Relaxed crystal structures

YbCrO3 (Pnma), relaxed in r2SCAN:
{"group": "Pnma", "cell": {"a": 5.48, "b": 7.472, "c": 5.199}, "sites": [["Yb", "4c", 0.0704, 0.25, 0.479], ["Cr", "4a", 0, 0, 0], ["O", "4c", 0.4644, 0.25, 0.6098], ["O", "8d", 0.1986, 0.5564, 0.6942]]}

NaCrF3 (Pnma), relaxed in r2SCAN:
{"group": "Pnma", "cell": {"a": 6.056, "b": 7.454, "c": 5.598}, "sites": [["Na", "4c", 0.0652, 0.25, 0.4953], ["Cr", "4a", 0, 0, 0], ["F", "4c", 0.4386, 0.25, 0.6163], ["F", "8d", 0.1578, 0.5509, 0.7022]]}

NaCrF3 (Pnma), relaxed in r2SCAN+U:
{"group": "Pnma", "cell": {"a": 6.044, "b": 7.493, "c": 5.587}, "sites": [["Na", "4c", 0.0663, 0.25, 0.4943], ["Cr", "4a", 0, 0, 0], ["F", "4c", 0.4387, 0.25, 0.6182], ["F", "8d", 0.1591, 0.5524, 0.7014]]}

CrSbO3 (Pnma), relaxed in r2SCAN:
{"group": "Pnma", "cell": {"a": 5.689, "b": 7.647, "c": 5.219}, "sites": [["Sb", "4c", 0.0294, 0.25, 0.4882], ["Cr", "4a", 0, 0, 0], ["O", "4c", 0.4786, 0.25, 0.618], ["O", "8d", 0.1891, 0.5473, 0.6717]]}

ScCrS3 (Pnma), relaxed in r2SCAN:
{"group": "Pnma", "cell": {"a": 6.51, "b": 8.969, "c": 6.031}, "sites": [["Sc", "4c", 0.1064, 0.25, 0.4527], ["Cr", "4a", 0, 0, 0], ["S", "4c", 0.4525, 0.25, 0.6486], ["S", "8d", 0.1845, 0.5706, 0.6767]]}

YCrO2S (Imma), relaxed in r2SCAN:
{"group": "Imma", "cell": {"a": 5.452, "b": 8.872, "c": 5.705}, "sites": [["Y", "4e", 0, 0.25, 0.4151], ["Cr", "4a", 0, 0, 0], ["O", "8g", 0.25, 0.0691, 0.25], ["S", "4e", 0, 0.25, 0.8834]]}

CeCrO2N (Pnma), relaxed in r2SCAN:
{"group": "Pnma", "cell": {"a": 5.433, "b": 7.823, "c": 5.311}, "sites": [["Ce", "4c", 0.0523, 0.25, 0.5019], ["Cr", "4a", 0, 0, 0], ["N", "4c", 0.4757, 0.25, 0.5853], ["O", "8d", 0.1925, 0.542, 0.6903]]}

NaCrOF2 (Pnma), relaxed in r2SCAN:
{"group": "Pnma", "cell": {"a": 5.371, "b": 7.474, "c": 5.419}, "sites": [["Na", "4c", 0.0255, 0.25, 0.5207], ["Cr", "4a", 0, 0, 0], ["O", "4c", 0.4843, 0.25, 0.5443], ["F", "8d", 0.1837, 0.5257, 0.6845]]}
